Triclinic Cu2TeI5Br from first principles

Cu2TeI5Br was modelled from Cu2TeBr6 (R-3; itself a constructed crystal) by replacing 83.3% of the Br by I in an ordered pattern.

How was it computed?
Our DFT code relaxed the cell in r2SCAN+D3(BJ), with our DFT code's soft PAW datasets, plane waves to 500 eV, Gaussian smearing of 0.02 eV. A copy was also relaxed with the hybrid HSE06+D3(BJ) (our DFT code).

Computing times, on virtual CPUs of a shared AMD EPYC server
Method | k-points | One run
r2SCAN+D3(BJ) (our DFT code) | 4×4×4 | 3.2 min on 1 CPU
r2SCAN+rVV10 (our DFT code) | 4×4×4 | 1.7 min on 2 CPUs
HSE06+D3(BJ) (our DFT code) | 3×3×3 | 2.7 min on 2 CPUs
One run is the wall time to compute the 9-atom cell from scratch, at fixed geometry with those k-points, plus any analysis of its bands, orbitals and charges, which differs between methods. Semilocal runs correct the energies, forces and stresses of HSE06+D3(BJ) (our DFT code) for a coarse k-mesh, and a single run's time leaves them out.

Spin-orbit coupling is left out of the properties listed below, though the crystal holds I and Te. The formation energy's elemental references include the Br2 molecule and the I2 molecule. HSE06+D3(BJ) (our DFT code): In tests on layered crystals, this functional made a layer's own lattice about 1% too small, and put the layers about 3% too close. The HSE06+D3(BJ) k-mesh is coarse, which can put its gap about 0.05 eV off.

Where are the atoms?
The crystal is triclinic (P1). Its primitive cell in extended XYZ format, in Å:
9
Lattice="-2.0813 3.6525 -6.8439 4.1763 0.0106 -6.8427 -2.0403 -3.5605 -6.8065" pbc="T T T"
Cu 0.087 0.149 -15.194
Cu -0.028 0.038 -5.329
I 0.078 -2.273 -11.911
I 0.01 2.381 -8.572
I 1.964 1.23 -11.962
I -1.949 -1.146 -8.575
I -2.052 1.202 -11.934
Br 2.129 -1.16 -8.474
Te 4.155 0 -6.865

What does the calculation predict?
Property | Method and value
Band gap (eV) | r2SCAN+D3(BJ) gives 1.21, HSE06+D3(BJ) gives 1.98
Formation energy (eV/atom) | r2SCAN+D3(BJ) gives −0.395, HSE06+D3(BJ) gives −0.476
Volume per atom (Å³) | r2SCAN+D3(BJ) gives 34.14, HSE06+D3(BJ) gives 31.85
Bulk modulus (GPa) | HSE06+D3(BJ) gives 20

In r2SCAN+D3(BJ) the gap is nearly direct; the valence edge is mainly I p and Cu d; the conduction edge is mainly Te p and I p. VdW-DF2 in the program VASP disagrees on the volume per atom, giving 39.02 Å³.

What is known of its stability?
At 0 K, r2SCAN+D3(BJ) finds no imaginary vibration at the zone centre. Its r2SCAN+D3(BJ) energy of mixing from Cu2TeBr6 and Cu2TeI6 in the R-3 structure is +3 meV/atom.